Relaxed structures: Pbcm CaNb2O4(100) on Pm-3m BaZrO3(100)

1 cell of CaNb2O4(100) on 4 of BaZrO3(100), with [001] along [011]; the film is strained by +1.7% and −0.1% in the plane and −0.4% along its normal. The learned potential PET-MAD placed the film on the substrate, for up to three pairs of terminations. DFT then relaxed up to 6 Å on each side of the interface, with the rest of the substrate held and the rest of the film rigid, and the same atoms of each slab alone.

The strained slab of Pbcm CaNb2O4(100) alone (20 Ca, 40 Nb and 80 O atoms), relaxed in r2SCAN+rVV10:
140
Lattice="4.1947 4.1947 0 -8.3894 8.3894 0 0 0 40.32" pbc="T T F"
Nb -2.482 4.577 6.947
Nb -0.385 6.675 6.947
O -2.323 6.515 7.62
O 1.554 6.834 7.621
O -0.506 4.699 7.695
O -0.263 8.65 7.694
Ca 0.709 3.482 9.29
Nb -1.459 5.651 9.328
Nb 0.689 7.699 9.328
Ca -1.48 9.866 9.29
O 0.769 1.322 10.152
O 2.869 3.421 10.152
O -1.518 3.655 10.176
O -3.447 5.5 10.175
O 0.537 5.711 10.175
O -1.308 7.639 10.175
O -5.736 7.831 10.153
O -3.64 9.926 10.152
Nb -5.659 9.849 10.881
Nb -3.503 11.888 10.881
Ca 2.736 5.65 11.057
Ca -3.507 7.699 11.058
Nb -2.483 4.578 11.855
Nb -0.385 6.675 11.855
O 3.983 4.402 12.535
O -4.756 8.946 12.536
O 1.854 2.336 12.572
O -2.627 11.013 12.573
O -0.541 4.734 12.699
O -2.358 6.551 12.661
O 1.588 6.798 12.661
O -0.229 8.616 12.699
Nb -6.679 8.772 13.396
Nb -4.582 10.869 13.395
Ca 0.691 3.496 14.181
Ca -5.66 5.661 14.183
Nb -1.468 5.663 14.332
Nb 0.698 7.687 14.331
O 0.749 1.31 15.089
O 2.888 3.443 15.087
O -5.715 7.848 15.093
O -3.658 9.907 15.092
O -1.52 3.65 15.17
O -3.445 5.507 15.168
O 0.537 5.711 15.172
O -1.307 7.64 15.168
Nb -5.664 9.857 15.929
Nb -3.497 11.881 15.929
Ca 2.728 5.659 16.078
Ca -3.503 7.691 16.078
Nb -2.482 4.578 16.864
Nb -0.385 6.676 16.865
O -0.23 0.23 17.572
O 1.837 2.354 17.611
O -6.802 6.805 17.615
O -4.736 8.928 17.578
O -2.606 2.608 17.68
O -4.423 4.427 17.714
O -0.54 4.734 17.715
O -2.356 6.548 17.675
Nb -6.679 8.772 18.426
Nb -4.582 10.869 18.426
Ca 0.691 3.496 19.211
Ca -5.66 5.661 19.214
Nb -1.468 5.663 19.363
Nb 0.698 7.687 19.362
O 0.749 1.31 20.119
O 2.888 3.443 20.117
O -5.715 7.848 20.123
O -3.658 9.907 20.123
O -1.52 3.65 20.201
O -3.445 5.507 20.198
O 0.537 5.711 20.202
O -1.307 7.64 20.198
Nb -5.664 9.857 20.959
Nb -3.497 11.881 20.959
Ca 2.728 5.659 21.109
Ca -3.503 7.691 21.109
Nb -2.482 4.578 21.895
Nb -0.385 6.676 21.896
O -0.23 0.23 22.602
O 1.837 2.354 22.641
O -6.802 6.805 22.645
O -4.736 8.928 22.609
O -2.606 2.608 22.711
O -4.423 4.427 22.744
O -0.54 4.734 22.745
O -2.356 6.548 22.706
Nb -6.679 8.772 23.457
Nb -4.582 10.869 23.456
Ca 0.691 3.496 24.241
Ca -5.66 5.661 24.244
Nb -1.468 5.663 24.393
Nb 0.698 7.687 24.392
O 0.749 1.31 25.15
O 2.888 3.443 25.148
O -1.52 3.65 25.231
O -3.445 5.507 25.228
O 0.537 5.711 25.232
O -1.307 7.64 25.228
O -5.715 7.848 25.154
O -3.658 9.907 25.153
Nb -5.664 9.857 25.99
Nb -3.497 11.881 25.99
Ca 2.728 5.659 26.139
Ca -3.503 7.691 26.139
Nb -2.482 4.578 26.925
Nb -0.385 6.676 26.926
O -0.229 0.23 27.642
O -4.733 8.928 27.645
O 1.84 2.357 27.662
O -2.615 2.616 27.748
O -2.347 6.541 27.746
O -6.801 6.802 27.664
O -4.416 4.418 27.765
O -0.544 4.742 27.765
Nb -6.677 8.773 28.472
Nb -4.58 10.87 28.473
Ca 0.684 3.513 29.259
Ca -5.648 5.649 29.262
Nb -3.497 3.497 29.41
Nb -1.466 5.661 29.41
O 0.762 1.305 30.185
O 2.893 3.436 30.185
O -1.527 3.635 30.168
O -3.435 5.519 30.17
O 0.556 5.72 30.168
O -1.328 7.63 30.169
O -5.721 7.856 30.187
O -3.658 9.919 30.187
Ca -1.508 1.508 31.039
Ca -3.454 7.646 31.045
Nb -7.7 7.705 31.003
Nb -5.646 9.846 31.003
O -0.274 0.282 32.716
O 1.863 2.341 32.745
O -6.817 6.825 32.745
O -4.683 8.885 32.714
Nb -6.674 8.778 33.352
Nb -4.575 10.876 33.352

The interface (20 Ba, 20 Ca, 40 Nb, 140 O and 20 Zr atoms), relaxed in r2SCAN+rVV10:
240
Lattice="4.1947 4.1947 0 -8.3894 8.3894 0 0 0 60.48" pbc="T T F"
O 2.089 2.092 6.681
O -2.106 6.287 6.681
O 2.089 6.287 6.681
O -2.106 10.481 6.681
Ba -4.188 4.197 6.831
Ba 0.007 4.197 6.831
Ba -8.383 8.392 6.831
Ba -4.188 8.392 6.831
Zr -2.097 2.097 8.722
O -0.001 2.091 8.748
Zr 2.098 2.097 8.722
O -2.1 4.192 8.748
O 2.095 4.192 8.748
Zr -6.291 6.291 8.722
O -4.196 6.285 8.748
Zr -2.097 6.291 8.722
O -0.001 6.285 8.748
O -6.294 8.387 8.748
O -2.099 8.387 8.748
O -4.196 10.48 8.748
Ba 0 -0.001 10.896
O 2.097 2.096 10.873
Ba -4.195 4.194 10.896
Ba 0 4.194 10.896
O -2.098 6.291 10.873
O 2.097 6.29 10.873
Ba -4.194 8.389 10.896
O -2.098 10.485 10.873
Zr -2.097 2.097 12.963
O 0 2.097 12.963
Zr 2.097 2.097 12.963
O -2.097 4.195 12.963
O 2.097 4.195 12.963
Zr -6.292 6.292 12.963
O -4.195 6.292 12.963
Zr -2.097 6.292 12.963
O 0 6.292 12.963
O -6.292 8.389 12.963
O -2.097 8.389 12.963
O -4.195 10.487 12.963
Ba 0 0 15.06
O -2.097 2.097 15.06
O 2.097 2.097 15.06
Ba -4.195 4.195 15.06
Ba 0 4.195 15.06
O -6.292 6.292 15.06
O -2.097 6.292 15.06
Ba -4.195 8.389 15.06
Zr -2.097 2.097 17.157
O 0 2.097 17.157
Zr 2.097 2.097 17.157
O -2.097 4.195 17.157
O 2.097 4.195 17.157
Zr -6.292 6.292 17.157
O -4.195 6.292 17.157
Zr -2.097 6.292 17.157
O 0 6.292 17.157
O -6.292 8.389 17.157
O -2.097 8.389 17.157
O -4.195 10.487 17.157
Ba 0 0 19.255
O -2.097 2.097 19.255
O 2.097 2.097 19.255
Ba -4.195 4.195 19.255
Ba 0 4.195 19.255
O -6.292 6.292 19.255
O -2.097 6.292 19.255
Ba -4.195 8.389 19.255
O -0.022 2.083 21.35
Zr 2.104 2.103 21.342
O 2.042 4.204 21.277
O -4.189 6.251 21.348
Zr -2.121 6.323 21.321
O -0.015 6.316 21.333
Zr 2.089 6.27 21.32
O -2.124 8.385 21.317
O -4.185 10.532 21.346
O -2.088 4.194 21.434
Zr -6.294 6.294 21.383
O -6.266 8.38 21.382
Ba -0.087 4.226 23.341
O 2.117 2.146 23.375
O 2.032 6.121 23.473
O -2.063 6.375 23.482
Ba -8.313 8.367 23.497
Ba -0.031 8.419 23.486
O -2.055 10.378 23.5
Ba -4.242 8.467 23.588
Zr 1.9 2.342 25.425
O -0.098 2.42 25.361
Zr 2.055 6.294 25.443
O -6.288 8.479 25.408
O -4.075 10.586 25.437
O -2.248 4.181 25.465
O -0.002 6.122 25.493
Zr -2.081 6.255 25.454
O -4.154 6.379 25.453
Zr -6.187 6.214 25.646
O -1.993 8.36 25.775
O 2.555 4.271 25.919
Nb -6.335 8.987 27.416
Nb -4.539 11.259 27.364
O -6.607 6.789 27.753
O -4.462 9.24 28.103
O 0.099 0.548 28.181
O 2.051 2.606 28.273
Ca -2.299 8.865 29.072
Ca -0.057 2.653 29.196
Nb -7.378 7.9 29.815
Nb -5.323 10.042 29.865
O -1.282 3.886 30.525
O -0.97 7.761 30.489
O -3.061 5.689 30.567
O 0.842 5.966 30.578
O -5.442 8.059 30.639
O -3.312 10.128 30.588
O 1.108 1.473 30.666
O 3.262 3.591 30.678
Nb -3.22 3.726 31.266
Nb -1.115 5.823 31.27
Ca 1.984 4.825 32.12
Ca -4.201 6.798 32.118
Nb -6.365 8.972 32.301
Nb -4.213 11.026 32.293
O -2.262 2.812 32.995
O -4.151 4.617 33
O -0.203 4.867 32.997
O -2.011 6.757 33.002
O 0.043 0.439 33.117
O 2.17 2.568 33.115
O -6.431 6.975 33.116
O -4.369 9.046 33.116
Nb -2.188 4.797 33.853
Nb -0.021 6.821 33.853
Ca -0.027 2.631 34.002
Ca -2.186 8.989 34.002
Nb -7.395 7.907 34.788
Nb -5.299 10.005 34.789
O -1.26 3.868 35.502
O -3.077 5.684 35.534
O 0.868 5.94 35.539
O -0.949 7.754 35.495
O 1.12 1.488 35.599
O 3.247 3.561 35.637
O -5.454 8.063 35.638
O -3.325 10.132 35.604
Nb -3.203 3.712 36.35
Nb -1.106 5.809 36.349
Ca 2.01 4.796 37.137
Ca -4.222 6.825 37.135
Nb -6.382 8.993 37.286
Nb -4.216 11.017 37.285
O -2.24 2.788 38.047
O -4.165 4.639 38.043
O -0.182 4.847 38.046
O -2.026 6.773 38.041
O 0.031 0.447 38.121
O 2.169 2.58 38.122
O -6.434 6.979 38.124
O -4.377 9.04 38.125
Nb -2.188 4.797 38.883
Nb -0.021 6.821 38.883
Ca -0.027 2.631 39.032
Ca -2.186 8.989 39.032
Nb -7.395 7.907 39.818
Nb -5.299 10.005 39.819
O -1.26 3.868 40.532
O -0.949 7.754 40.526
O 1.12 1.488 40.629
O -3.077 5.684 40.565
O 0.868 5.94 40.569
O -3.325 10.132 40.634
O 3.247 3.561 40.668
O -5.454 8.063 40.669
Nb -3.203 3.712 41.38
Nb -1.106 5.809 41.38
Ca 2.01 4.796 42.168
Ca -4.222 6.825 42.165
Nb -6.382 8.993 42.316
Nb -4.216 11.017 42.316
O -2.24 2.788 43.077
O -4.165 4.639 43.073
O -0.182 4.847 43.077
O -2.026 6.773 43.071
O 0.031 0.447 43.152
O 2.169 2.58 43.152
O -6.434 6.979 43.155
O -4.377 9.04 43.156
Nb -2.188 4.797 43.913
Nb -0.021 6.821 43.913
Ca -0.027 2.631 44.062
Ca -2.186 8.989 44.063
Nb -7.395 7.907 44.849
Nb -5.299 10.005 44.849
O -1.26 3.868 45.563
O -3.077 5.684 45.595
O 0.868 5.94 45.599
O -0.949 7.754 45.556
O 1.12 1.488 45.66
O 3.247 3.561 45.698
O -5.454 8.063 45.699
O -3.325 10.132 45.665
Nb -3.203 3.712 46.411
Nb -1.106 5.809 46.41
Ca 2.01 4.796 47.198
Ca -4.222 6.825 47.195
Nb -6.382 8.993 47.347
Nb -4.216 11.017 47.346
O -2.241 2.787 48.094
O -4.159 4.643 48.092
O -0.174 4.854 48.094
O -2.032 6.769 48.091
O 0.046 0.434 48.195
O 2.175 2.565 48.195
O -6.447 6.994 48.195
O -4.382 9.058 48.195
Nb -2.179 4.789 48.911
Nb -0.028 6.834 48.911
Ca -0.012 2.623 49.09
Ca -2.198 9.001 49.089
Nb -7.399 7.906 49.899
Nb -5.302 10.003 49.9
O 1.134 1.467 50.607
O -1.257 3.871 50.583
O -3.06 5.677 50.592
O 0.86 5.953 50.594
O -0.945 7.756 50.58
O -5.451 8.054 50.647
O -3.351 10.145 50.606
O 3.239 3.56 50.653
Nb -3.199 3.718 51.397
Nb -1.1 5.814 51.396
Ca 2.04 4.782 52.048
Ca -4.237 6.853 52.045
O -2.29 2.735 53.145
O -4.102 4.708 53.145
O -0.108 4.91 53.144
O -2.086 6.726 53.142
Nb -2.107 4.733 53.78
Nb -0.092 6.906 53.782

The strained slab of Pbcm CaNb2O4(100) alone (20 Ca, 40 Nb and 80 O atoms), relaxed in r2SCAN+rVV10:
140
Lattice="4.1947 4.1947 0 -8.3894 8.3894 0 0 0 40.32" pbc="T T F"
Nb -6.343 8.905 6.95
Nb -4.31 11.067 6.95
O 0.072 0.473 7.678
O 2.088 2.49 7.677
O -6.53 6.914 7.677
O -4.352 9.092 7.678
Ca -0.057 2.618 8.716
Ca -2.206 8.965 8.715
Nb -7.424 7.888 9.365
Nb -5.327 9.985 9.365
O -1.288 3.843 10.082
O -3.089 5.644 10.14
O 0.818 5.932 10.141
O -0.981 7.732 10.079
O 1.104 1.458 10.178
O 3.223 3.532 10.205
O -5.488 8.049 10.205
O -3.368 10.124 10.178
Nb -3.232 3.691 10.835
Nb -1.135 5.788 10.835
Ca 1.956 4.795 11.673
Ca -4.225 6.783 11.673
Nb -6.401 8.961 11.852
Nb -4.255 11.01 11.852
O -2.287 2.786 12.561
O -4.177 4.597 12.56
O -0.229 4.843 12.561
O -2.04 6.734 12.56
O 0.009 0.423 12.669
O 2.136 2.551 12.669
O -6.47 6.963 12.669
O -4.403 9.03 12.67
Nb -2.218 4.777 13.413
Nb -0.051 6.802 13.413
Ca -0.057 2.611 13.562
Ca -2.216 8.969 13.562
Nb -7.425 7.888 14.348
Nb -5.329 9.986 14.349
O -1.29 3.848 15.062
O -3.107 5.664 15.094
O 0.838 5.92 15.099
O -0.979 7.734 15.055
O 1.09 1.468 15.159
O 3.217 3.541 15.197
O -5.484 8.043 15.198
O -3.355 10.113 15.164
Nb -3.233 3.692 15.91
Nb -1.136 5.789 15.909
Ca 1.98 4.776 16.697
Ca -4.252 6.806 16.695
Nb -6.412 8.973 16.846
Nb -4.246 10.997 16.846
O -2.27 2.768 17.607
O -4.195 4.62 17.603
O -0.212 4.827 17.607
O -2.056 6.753 17.601
O 0.001 0.427 17.681
O 2.139 2.561 17.682
O -6.464 6.96 17.684
O -4.407 9.021 17.686
Nb -2.218 4.777 18.443
Nb -0.051 6.802 18.443
Ca -0.057 2.611 18.592
Ca -2.216 8.969 18.592
Nb -7.425 7.888 19.378
Nb -5.329 9.986 19.379
O -1.29 3.848 20.092
O -3.107 5.664 20.125
O 0.838 5.92 20.129
O -0.979 7.734 20.086
O 1.09 1.468 20.189
O 3.217 3.541 20.228
O -5.484 8.043 20.229
O -3.355 10.113 20.194
Nb -3.233 3.692 20.94
Nb -1.136 5.789 20.94
Ca 1.98 4.776 21.728
Ca -4.252 6.806 21.725
Nb -6.412 8.973 21.877
Nb -4.246 10.997 21.876
O -2.27 2.768 22.637
O -4.195 4.62 22.633
O -0.212 4.827 22.637
O -2.056 6.753 22.631
O 0.001 0.427 22.712
O 2.139 2.561 22.712
O -6.464 6.96 22.715
O -4.407 9.021 22.716
Nb -2.218 4.777 23.473
Nb -0.051 6.802 23.474
Ca -0.057 2.611 23.623
Ca -2.216 8.969 23.623
Nb -7.425 7.888 24.409
Nb -5.329 9.986 24.41
O -1.29 3.848 25.123
O -0.979 7.734 25.116
O 1.09 1.468 25.22
O -3.107 5.664 25.155
O 0.838 5.92 25.159
O -3.355 10.113 25.225
O 3.217 3.541 25.258
O -5.484 8.043 25.259
Nb -3.233 3.692 25.971
Nb -1.136 5.789 25.97
Ca 1.98 4.776 26.758
Ca -4.252 6.806 26.756
Nb -6.412 8.973 26.907
Nb -4.246 10.997 26.906
O -2.271 2.767 27.654
O -4.189 4.623 27.652
O -0.204 4.835 27.654
O -2.062 6.749 27.651
O 0.016 0.415 27.755
O 2.145 2.545 27.755
O -6.477 6.974 27.755
O -4.412 9.038 27.755
Nb -2.208 4.769 28.471
Nb -0.058 6.814 28.471
Ca -0.041 2.604 28.65
Ca -2.227 8.982 28.649
Nb -7.429 7.886 29.459
Nb -5.332 9.983 29.46
O -1.287 3.851 30.143
O -0.975 7.737 30.14
O 1.105 1.447 30.167
O 3.209 3.541 30.213
O -3.09 5.658 30.152
O 0.83 5.934 30.154
O -5.481 8.034 30.208
O -3.381 10.126 30.166
Nb -3.229 3.698 30.957
Nb -1.13 5.795 30.956
Ca 2.01 4.762 31.608
Ca -4.267 6.833 31.605
O -2.32 2.715 32.705
O -4.132 4.689 32.705
O -0.138 4.89 32.704
O -2.116 6.707 32.702
Nb -2.137 4.713 33.34
Nb -0.122 6.886 33.342

The interface (20 Ba, 20 Ca, 40 Nb, 140 O and 20 Zr atoms), relaxed in r2SCAN+rVV10:
240
Lattice="4.1947 4.1947 0 -8.3894 8.3894 0 0 0 60.48" pbc="T T F"
O 0.002 2.095 6.703
O -2.094 4.192 6.704
O 2.101 4.192 6.704
O -4.192 6.289 6.703
Zr -2.099 6.288 6.731
O 0.002 6.289 6.703
Zr 2.095 6.288 6.731
O -6.289 8.387 6.704
O -2.094 8.387 6.704
Zr -6.294 10.483 6.731
O -4.192 10.484 6.703
Zr -2.099 10.483 6.731
Ba -0.002 4.192 8.638
Ba 4.193 4.192 8.638
Ba -4.197 8.387 8.638
Ba -0.002 8.387 8.638
O -2.095 2.096 8.713
O -6.29 6.29 8.713
O -2.095 6.29 8.713
O -6.29 10.485 8.713
O 0.001 2.095 10.824
Zr 2.095 2.096 10.833
O -2.094 4.194 10.825
O 2.1 4.194 10.825
O -4.193 6.289 10.824
Zr -2.1 6.291 10.833
O 0.001 6.289 10.824
Zr 2.095 6.291 10.833
O -6.289 8.388 10.825
O -2.094 8.388 10.825
O -4.193 10.484 10.824
Zr -2.1 10.486 10.833
Ba 0 0 12.908
O -2.097 2.097 12.908
O 2.097 2.097 12.908
Ba -4.195 4.195 12.908
Ba 0 4.195 12.908
O -6.292 6.292 12.908
O -2.097 6.292 12.908
Ba -4.195 8.389 12.908
Zr -2.097 2.097 15.006
O 0 2.097 15.006
Zr 2.097 2.097 15.006
O -2.097 4.195 15.006
O 2.097 4.195 15.006
Zr -6.292 6.292 15.006
O -4.195 6.292 15.006
Zr -2.097 6.292 15.006
O 0 6.292 15.006
O -6.292 8.389 15.006
O -2.097 8.389 15.006
O -4.195 10.487 15.006
Ba 0 0 17.103
O -2.097 2.097 17.103
O 2.097 2.097 17.103
Ba -4.195 4.195 17.103
Ba 0 4.195 17.103
O -6.292 6.292 17.103
O -2.097 6.292 17.103
Ba -4.195 8.389 17.103
Zr -2.097 2.097 19.2
O 0 2.097 19.2
Zr 2.097 2.097 19.2
O -2.097 4.195 19.2
O 2.097 4.195 19.2
Zr -6.292 6.292 19.2
O -4.195 6.292 19.2
Zr -2.097 6.292 19.2
O 0 6.292 19.2
O -6.292 8.389 19.2
O -2.097 8.389 19.2
O -4.195 10.487 19.2
O -2.07 2.089 21.278
Ba -4.218 4.227 21.261
Ba 0.033 4.171 21.261
O -6.294 6.296 21.318
O -2.11 6.315 21.278
Ba -4.208 8.4 21.289
O -6.291 10.483 21.318
Ba -4.183 12.571 21.289
O 0.003 6.187 23.337
Zr -2.105 2.122 23.377
O -0.003 2.217 23.443
O -2.202 4.198 23.351
O 2.176 4.203 23.39
Zr -2.072 6.284 23.377
O -4.185 6.369 23.395
O -6.418 8.393 23.432
O -1.978 8.387 23.435
O -4.192 10.36 23.431
Zr -6.27 10.463 23.482
Zr -2.122 10.509 23.481
Ba -4.141 4.19 25.357
Ba 0.001 4.259 25.359
Ba 3.925 4.422 25.41
O -2.053 6.232 25.441
O 2.016 6.315 25.44
Ba -3.968 8.123 25.407
O 2.082 2.219 25.551
O -6.172 6.273 25.551
Nb -7.165 7.292 27.29
Nb -5.289 9.611 27.291
O -5.24 7.603 28.041
O -4.977 11.535 28.043
O -7.238 9.327 28.091
O -3.253 9.537 28.09
Ca -0.002 2.146 29.721
Nb -6.205 8.415 29.692
Ca -2.045 8.38 29.716
Nb -4.164 10.569 29.692
O -2.17 2.238 30.521
O -4.04 4.123 30.508
O -0.066 4.344 30.509
O -1.951 6.214 30.52
O -6.358 6.416 30.542
O -6.162 10.415 30.543
O -8.204 8.344 30.559
O -4.235 8.569 30.558
Nb -2.026 4.204 31.247
Nb 0.015 6.358 31.247
Ca 2.166 4.205 31.428
Ca -4.18 6.355 31.427
Nb -7.287 7.383 32.224
Nb -5.196 9.486 32.225
O -1.146 3.33 32.939
O -2.925 5.107 32.903
O 0.918 5.458 32.903
O -0.86 7.238 32.939
O -5.315 7.507 33.032
O -5.07 11.458 33.032
O -7.138 9.326 33.069
O -3.252 9.636 33.068
Nb -3.1 3.188 33.764
Nb -1.002 5.285 33.765
Ca -2.021 8.398 34.55
Ca 0.017 2.175 34.552
Nb -6.21 8.395 34.7
Nb -4.181 10.566 34.701
O -2.176 2.225 35.461
O -4.019 4.151 35.456
O -0.039 4.361 35.462
O -1.964 6.213 35.458
O -6.371 6.419 35.541
O -8.214 8.348 35.537
O -4.233 8.553 35.539
O -6.157 10.409 35.536
Nb -2.015 4.2 36.298
Nb 0.013 6.37 36.298
Ca 2.174 4.204 36.447
Ca -4.18 6.367 36.447
Nb -7.293 7.384 37.234
Nb -5.194 9.48 37.233
O -2.942 5.132 37.941
O 0.941 5.441 37.947
O -1.126 3.319 37.984
O -0.876 7.257 37.98
O -5.319 7.511 38.049
O -5.069 11.451 38.044
O -7.136 9.329 38.083
O -3.253 9.636 38.084
Nb -3.1 3.188 38.794
Nb -1.002 5.285 38.795
Ca 0.017 2.175 39.583
Ca -2.021 8.398 39.58
Nb -6.21 8.395 39.731
Nb -4.181 10.566 39.731
O -2.176 2.225 40.492
O -4.019 4.151 40.486
O -0.039 4.361 40.492
O -1.964 6.213 40.488
O -6.371 6.419 40.571
O -8.214 8.348 40.567
O -4.233 8.553 40.57
O -6.157 10.409 40.567
Nb -2.015 4.2 41.328
Nb 0.013 6.37 41.328
Ca 2.174 4.204 41.477
Ca -4.18 6.367 41.478
Nb -7.293 7.384 42.264
Nb -5.194 9.48 42.264
O -1.126 3.319 43.014
O -2.942 5.132 42.971
O 0.941 5.441 42.978
O -0.876 7.257 43.01
O -5.319 7.511 43.08
O -7.136 9.329 43.113
O -3.253 9.636 43.114
O -5.069 11.451 43.075
Nb -3.1 3.188 43.825
Nb -1.002 5.285 43.825
Ca 0.017 2.175 44.613
Ca -2.021 8.398 44.61
Nb -6.21 8.395 44.761
Nb -4.181 10.566 44.762
O -2.176 2.225 45.522
O -4.019 4.151 45.517
O -0.039 4.361 45.523
O -1.964 6.213 45.519
O -6.371 6.419 45.601
O -8.214 8.348 45.597
O -4.233 8.553 45.6
O -6.157 10.409 45.597
Nb -2.015 4.2 46.359
Nb 0.013 6.37 46.359
Ca 2.174 4.204 46.508
Ca -4.18 6.367 46.508
Nb -7.293 7.384 47.295
Nb -5.194 9.48 47.294
O -1.124 3.315 48.033
O -2.942 5.133 48.011
O 0.944 5.441 48.014
O -0.873 7.26 48.031
O -5.328 7.519 48.117
O -7.129 9.321 48.134
O -3.257 9.645 48.134
O -5.06 11.444 48.115
Nb -3.098 3.189 48.842
Nb -1 5.286 48.841
Ca 0.029 2.163 49.631
Ca -2.028 8.415 49.628
Nb -6.209 8.399 49.779
Nb -4.179 10.564 49.779
O -6.351 6.428 50.537
O -8.235 8.338 50.538
O -4.24 8.538 50.537
O -6.147 10.422 50.539
O -2.176 2.238 50.556
O -4.014 4.144 50.554
O -0.044 4.37 50.556
O -1.95 6.208 50.554
Nb -2.023 4.218 51.372
Ca 2.223 4.16 51.414
Ca -4.22 6.41 51.408
Nb 0.031 6.359 51.372
O -1.14 3.339 53.114
O -2.987 5.185 53.085
O 0.994 5.398 53.083
O -0.85 7.243 53.114
Nb -3.093 3.195 53.721
Nb -0.997 5.291 53.721
